Relaxed structures from a DFT study of CHCCHC adsorbed on Ru(10-11)

They can include metastable forms and reference structures, such as a clean host or a free molecule. Learned potentials proposed many of the starting structures, and made any amorphous part.

A slab (C4H2Ru56), relaxed in rev-vdW-DF2 with the first 28 atoms held:
62
Lattice="9.7555 0 0 -4.8777 9.4871 0 0 0 22.5" pbc="T T F"
Ru 3.493 0 6
Ru 8.371 1.355 6
Ru 3.493 2.711 6
Ru -1.385 4.066 6
Ru 3.493 5.421 6
Ru -1.385 6.777 6
Ru 3.493 8.132 6
Ru 0.866 0 6.343
Ru 5.743 1.355 6.343
Ru 0.866 2.711 6.343
Ru 5.744 4.066 6.343
Ru 0.866 5.421 6.343
Ru 5.744 6.777 6.343
Ru 0.866 8.132 6.343
Ru 7.241 0 8.058
Ru 2.363 1.355 8.058
Ru 7.241 2.711 8.058
Ru 2.363 4.066 8.058
Ru -2.515 5.421 8.058
Ru 2.363 6.777 8.058
Ru -2.515 8.132 8.058
Ru 4.614 0 8.401
Ru -0.264 1.355 8.401
Ru 4.614 2.711 8.401
Ru -0.264 4.066 8.401
Ru 4.614 5.421 8.401
Ru -0.264 6.777 8.401
Ru 4.614 8.132 8.401
Ru 1.241 0.002 10.116
Ru 6.09 1.367 10.144
Ru 6.101 4.065 10.138
Ru 1.244 2.709 10.152
Ru 1.236 5.439 10.16
Ru 6.094 6.778 10.151
Ru 1.221 8.14 10.158
Ru 8.342 0.01 10.485
Ru 3.482 1.344 10.467
Ru 8.352 2.719 10.453
Ru 3.465 4.079 10.485
Ru -1.398 5.425 10.479
Ru 3.477 6.801 10.472
Ru -1.406 8.134 10.494
Ru 5.007 2.705 12.134
Ru 5.019 5.429 12.138
Ru 0.138 6.803 12.14
Ru 5.003 8.125 12.131
Ru 5.017 0.034 12.152
Ru 0.101 1.328 12.165
Ru 0.105 4.098 12.171
Ru 2.316 0.01 12.414
Ru 7.202 4.086 12.447
Ru -2.538 6.781 12.421
Ru 2.337 8.144 12.426
Ru 7.253 1.363 12.518
Ru 2.378 2.669 12.534
Ru 2.379 5.488 12.541
C -1.035 2.655 13.323
C 1.157 3.516 13.982
C 2.353 4.202 14.131
C -0.236 3.419 14.267
H -0.688 4.047 15.046
H 3.03 4.205 14.99

A slab (C4H2Ru56), relaxed in rev-vdW-DF2 with the first 28 atoms held:
62
Lattice="9.7555 0 0 -4.8777 9.4871 0 0 0 22.5" pbc="T T F"
Ru 3.493 0 6
Ru 8.371 1.355 6
Ru 3.493 2.711 6
Ru -1.385 4.066 6
Ru 3.493 5.421 6
Ru -1.385 6.777 6
Ru 3.493 8.132 6
Ru 0.866 0 6.343
Ru 5.743 1.355 6.343
Ru 0.866 2.711 6.343
Ru 5.744 4.066 6.343
Ru 0.866 5.421 6.343
Ru 5.744 6.777 6.343
Ru 0.866 8.132 6.343
Ru 7.241 0 8.058
Ru 2.363 1.355 8.058
Ru 7.241 2.711 8.058
Ru 2.363 4.066 8.058
Ru -2.515 5.421 8.058
Ru 2.363 6.777 8.058
Ru -2.515 8.132 8.058
Ru 4.614 0 8.401
Ru -0.264 1.355 8.401
Ru 4.614 2.711 8.401
Ru -0.264 4.066 8.401
Ru 4.614 5.421 8.401
Ru -0.264 6.777 8.401
Ru 4.614 8.132 8.401
Ru 1.23 2.719 10.142
Ru 6.089 4.078 10.134
Ru 1.239 5.412 10.142
Ru 6.093 6.778 10.137
Ru 1.242 8.162 10.146
Ru 1.207 0.003 10.156
Ru 6.094 1.358 10.153
Ru 8.364 0.031 10.468
Ru 3.464 1.36 10.496
Ru 8.352 2.728 10.496
Ru 3.476 4.055 10.469
Ru -1.398 5.425 10.454
Ru 3.463 6.782 10.489
Ru -1.411 8.144 10.472
Ru 5.018 0.016 12.148
Ru 0.132 1.346 12.147
Ru 4.998 2.721 12.148
Ru 5.008 5.422 12.136
Ru 0.142 6.772 12.104
Ru 5.002 8.133 12.142
Ru 0.117 4.073 12.217
Ru 7.214 1.362 12.427
Ru 2.353 2.694 12.434
Ru -2.531 9.475 12.419
Ru 7.204 4.041 12.474
Ru 2.417 5.428 12.499
Ru -2.516 6.794 12.472
Ru 2.364 8.159 12.557
C -1.19 5.369 13.312
C 0.92 6.165 13.896
C -0.077 5.164 14.221
C 2.076 6.885 14.153
H -0.077 4.51 15.102
H 2.638 6.943 15.094

A slab (C4H2Ru56), relaxed in rev-vdW-DF2 with the first 28 atoms held:
62
Lattice="9.7555 0 0 -4.8777 9.4871 0 0 0 22.5" pbc="T T F"
Ru 3.493 0 6
Ru 8.371 1.355 6
Ru 3.493 2.711 6
Ru -1.385 4.066 6
Ru 3.493 5.421 6
Ru -1.385 6.777 6
Ru 3.493 8.132 6
Ru 0.866 0 6.343
Ru 5.743 1.355 6.343
Ru 0.866 2.711 6.343
Ru 5.744 4.066 6.343
Ru 0.866 5.421 6.343
Ru 5.744 6.777 6.343
Ru 0.866 8.132 6.343
Ru 7.241 0 8.058
Ru 2.363 1.355 8.058
Ru 7.241 2.711 8.058
Ru 2.363 4.066 8.058
Ru -2.515 5.421 8.058
Ru 2.363 6.777 8.058
Ru -2.515 8.132 8.058
Ru 4.614 0 8.401
Ru -0.264 1.355 8.401
Ru 4.614 2.711 8.401
Ru -0.264 4.066 8.401
Ru 4.614 5.421 8.401
Ru -0.264 6.777 8.401
Ru 4.614 8.132 8.401
Ru 6.067 1.353 10.102
Ru 1.229 2.728 10.139
Ru 6.11 4.061 10.129
Ru 1.209 5.432 10.14
Ru 6.114 6.773 10.142
Ru 1.213 8.148 10.115
Ru 1.22 0.006 10.161
Ru 8.35 0.018 10.504
Ru 3.458 1.368 10.48
Ru 8.358 2.688 10.507
Ru 3.469 4.084 10.489
Ru -1.406 5.42 10.482
Ru 3.47 6.785 10.463
Ru -1.419 8.144 10.475
Ru 5.013 0.009 12.134
Ru 5.024 2.707 12.134
Ru 0.139 4.1 12.149
Ru 0.132 6.788 12.126
Ru 0.121 1.375 12.235
Ru 5.006 5.407 12.191
Ru 5.012 8.118 12.222
Ru 2.395 0.018 12.441
Ru 2.344 2.713 12.422
Ru 7.205 4.093 12.422
Ru -2.486 6.774 12.436
Ru 7.205 1.392 12.527
Ru 2.36 5.394 12.497
Ru 2.358 8.132 12.479
C 3.778 6.691 13.338
C 3.786 8.968 13.772
C 8.702 0.88 13.911
C 4.246 7.703 14.275
H 8.799 1.408 14.868
H 4.852 7.526 15.173

A slab (C4H2Ru56), relaxed in rev-vdW-DF2 with the first 28 atoms held:
62
Lattice="9.7555 0 0 -4.8777 9.4871 0 0 0 22.5" pbc="T T F"
Ru 3.493 0 6
Ru 8.371 1.355 6
Ru 3.493 2.711 6
Ru -1.385 4.066 6
Ru 3.493 5.421 6
Ru -1.385 6.777 6
Ru 3.493 8.132 6
Ru 0.866 0 6.343
Ru 5.743 1.355 6.343
Ru 0.866 2.711 6.343
Ru 5.744 4.066 6.343
Ru 0.866 5.421 6.343
Ru 5.744 6.777 6.343
Ru 0.866 8.132 6.343
Ru 7.241 0 8.058
Ru 2.363 1.355 8.058
Ru 7.241 2.711 8.058
Ru 2.363 4.066 8.058
Ru -2.515 5.421 8.058
Ru 2.363 6.777 8.058
Ru -2.515 8.132 8.058
Ru 4.614 0 8.401
Ru -0.264 1.355 8.401
Ru 4.614 2.711 8.401
Ru -0.264 4.066 8.401
Ru 4.614 5.421 8.401
Ru -0.264 6.777 8.401
Ru 4.614 8.132 8.401
Ru 1.227 0.015 10.141
Ru 1.23 2.706 10.146
Ru 6.11 4.073 10.125
Ru 6.122 1.382 10.17
Ru 1.223 5.43 10.156
Ru 6.096 6.791 10.152
Ru 1.256 8.12 10.165
Ru -1.391 2.757 10.42
Ru 3.488 1.361 10.494
Ru 3.475 4.049 10.504
Ru -1.41 5.436 10.486
Ru 3.489 6.75 10.453
Ru -1.392 8.146 10.481
Ru 3.465 9.486 10.466
Ru 0.111 1.376 12.112
Ru 0.107 4.066 12.128
Ru 5.008 5.439 12.144
Ru 0.118 6.763 12.14
Ru 5.018 8.137 12.133
Ru 0.115 9.46 12.165
Ru 4.994 2.676 12.262
Ru 7.194 4.041 12.412
Ru 2.338 5.442 12.428
Ru -2.537 6.772 12.429
Ru 7.313 1.367 12.5
Ru 2.309 2.818 12.506
Ru 2.393 8.108 12.539
Ru -2.561 9.45 12.493
C 6.452 0.068 13.714
C 4.356 1.311 13.75
C 2.942 1.451 13.887
C 5.185 0.279 14.339
H 2.433 1.424 14.866
H -0.112 9.065 15.072

A slab (C4H2Ru56), relaxed in rev-vdW-DF2 with the first 28 atoms held:
62
Lattice="9.7555 0 0 -4.8777 9.4871 0 0 0 22.5" pbc="T T F"
Ru 3.493 0 6
Ru 8.371 1.355 6
Ru 3.493 2.711 6
Ru -1.385 4.066 6
Ru 3.493 5.421 6
Ru -1.385 6.777 6
Ru 3.493 8.132 6
Ru 0.866 0 6.343
Ru 5.743 1.355 6.343
Ru 0.866 2.711 6.343
Ru 5.744 4.066 6.343
Ru 0.866 5.421 6.343
Ru 5.744 6.777 6.343
Ru 0.866 8.132 6.343
Ru 7.241 0 8.058
Ru 2.363 1.355 8.058
Ru 7.241 2.711 8.058
Ru 2.363 4.066 8.058
Ru -2.515 5.421 8.058
Ru 2.363 6.777 8.058
Ru -2.515 8.132 8.058
Ru 4.614 0 8.401
Ru -0.264 1.355 8.401
Ru 4.614 2.711 8.401
Ru -0.264 4.066 8.401
Ru 4.614 5.421 8.401
Ru -0.264 6.777 8.401
Ru 4.614 8.132 8.401
Ru 1.251 2.725 10.11
Ru 1.213 5.432 10.143
Ru 6.108 6.786 10.149
Ru 1.247 0.006 10.162
Ru 6.105 1.359 10.17
Ru 6.082 4.068 10.153
Ru 1.23 8.138 10.166
Ru 8.355 0.003 10.465
Ru 3.485 1.352 10.49
Ru -1.402 2.725 10.463
Ru 3.476 4.077 10.49
Ru -1.411 5.422 10.488
Ru 3.475 6.769 10.459
Ru -1.395 8.144 10.5
Ru 0.143 1.433 12.126
Ru 4.973 2.73 12.148
Ru 0.128 4.068 12.125
Ru 5.009 5.428 12.136
Ru 5.023 0.01 12.205
Ru 0.097 6.758 12.151
Ru 4.999 8.081 12.157
Ru 2.35 2.773 12.425
Ru 7.214 4.061 12.419
Ru 2.327 5.417 12.416
Ru -2.514 6.729 12.436
Ru 7.258 1.44 12.52
Ru 2.339 8.044 12.489
Ru 2.341 0.007 12.55
C 0.505 0.069 13.537
C 7.837 0.014 13.83
C 1.55 9.464 13.951
C 4.263 9.005 14.237
H 0.973 9.438 14.882
H 4.361 8.33 15.096
